Relaxed structures from a DFT study of gaseous GaMe2(NHMe); name: dimethyl(methylamido)gallium

They can include metastable forms and fragments. An ion may have rearranged or come apart. Learned potentials proposed many of the starting structures.

The neutral form of GaMe2(NHMe) (3 C, 1 Ga, 10 H and 1 N atoms, singlet), relaxed in ωB97X-D3(BJ):
15
pbc="F F F"
Ga -0.423 -0.412 0.093
C 0.112 -1.031 -1.694
H -0.449 -1.925 -2.007
H 1.186 -1.276 -1.718
H -0.057 -0.242 -2.445
C -1.81 -1.196 1.242
H -1.912 -0.656 2.195
H -2.788 -1.184 0.734
H -1.578 -2.25 1.468
C 1.528 1.782 0.081
N 0.472 1.041 0.745
H 2.481 1.764 0.643
H 1.264 2.842 -0.09
H 1.729 1.337 -0.906
H 0.245 1.405 1.658

The cation of GaMe2(NHMe) (3 C, 1 Ga, 10 H and 1 N atoms, charge +1, doublet), relaxed in ωB97X-D3(BJ):
15
pbc="F F F"
Ga 0.37 0.754 -0.268
C -0.55 2.44 -0.429
H -1.383 2.352 -1.144
H -0.968 2.741 0.544
H 0.128 3.231 -0.778
C 2.004 -0.253 -0.443
H 1.877 -1.076 -1.164
H 2.297 -0.689 0.526
H 2.821 0.392 -0.794
C -0.888 -1.977 0.679
N -1.061 -0.588 0.405
H 0.141 -2.301 0.486
H -1.601 -2.569 0.07
H -1.167 -2.184 1.732
H -2.019 -0.274 0.579

The anion of GaMe2(NHMe) (3 C, 1 Ga, 10 H and 1 N atoms, charge -1, doublet), relaxed in ωB97X-D3(BJ):
15
pbc="F F F"
Ga 0.01 -0.713 0.382
C 0.161 -1.112 -1.6
H -0.117 -2.16 -1.811
H 1.182 -0.951 -1.986
H -0.528 -0.452 -2.163
C -1.799 -1.161 1.175
H -1.869 -0.847 2.231
H -2.592 -0.633 0.609
H -2.006 -2.244 1.13
C 1.503 1.784 0.081
N 0.313 1.176 0.642
H 2.46 1.478 0.565
H 1.468 2.894 0.112
H 1.593 1.504 -0.983
H 0.221 1.437 1.617
